Relaxed surfaces of HfAl (P4/mmm)

Miller indices refer to the conventional cell with roughly a = 3.0 Å, c = 4.2 Å. A slab's termination, or an adsorbate's site, needn't be the most stable one. Unless it was free, the lattice is the bulk crystal's, which may come from another functional.

A (101) slab (6 Al and 6 Hf atoms), relaxed in r2SCAN:
12
Lattice="2.9909 0 0 0 5.1215 0 0 0 27.1394" pbc="T T F"
Hf 0 0.016 7.522
Al 1.495 2.544 7.497
Al 1.495 0.825 9.897
Hf 0 3.392 9.942
Hf 0 1.598 12.335
Al 1.495 4.164 12.385
Al 1.495 2.467 14.754
Hf 0 5.034 14.804
Al 1.495 0.685 17.242
Hf 0 3.239 17.197
Hf 0 1.494 19.617
Al 1.495 4.087 19.642

A (110) slab (7 Al and 7 Hf atoms), relaxed in r2SCAN:
14
Lattice="4.1575 0 0 0 4.2297 0 0 0 27.6892" pbc="T T F"
Hf 0 0 7.481
Al 2.079 2.115 7.575
Al 2.079 0 9.556
Hf 0 2.115 9.62
Hf 0 0 11.736
Al 2.079 2.115 11.73
Al 2.079 0 13.845
Hf 0 2.115 13.845
Hf 0 0 15.953
Al 2.079 2.115 15.959
Al 2.079 0 18.133
Hf 0 2.115 18.07
Al 2.079 2.115 20.114
Hf 0 0 20.208

A (001) slab (4 Al and 4 Hf atoms), relaxed in r2SCAN with the first 4 atoms held:
8
Lattice="2.9909 0 0 0 2.9909 0 0 0 29.5511" pbc="T T F"
Hf 0 0 11.657
Al 1.495 1.495 13.736
Hf 0 0 15.815
Al 1.495 1.495 17.894
Hf 0 0 7.566
Al 1.495 1.495 9.559
Hf 0 0 20.033
Al 1.495 1.495 21.944

A (100) slab (10 Al and 10 Hf atoms), relaxed in r2SCAN:
20
Lattice="2.9909 0 0 0 8.3149 0 0 0 29.9543" pbc="T T F"
Al 1.495 6.236 7.725
Hf 0 4.16 9.016
Hf 0 8.312 9.016
Al 1.495 2.079 10.527
Al 1.495 6.236 10.485
Hf 0 4.177 12.006
Hf 0 8.295 12.006
Al 1.495 2.079 13.472
Al 1.495 6.236 13.508
Hf 0 0 14.977
Hf 0 4.157 14.977
Al 1.495 2.079 16.447
Al 1.495 6.236 16.482
Hf 0 0.02 17.948
Hf 0 4.138 17.948
Al 1.495 6.236 19.427
Al 1.495 2.079 19.47
Hf 0 0.003 20.938
Hf 0 4.155 20.938
Al 1.495 2.079 22.23
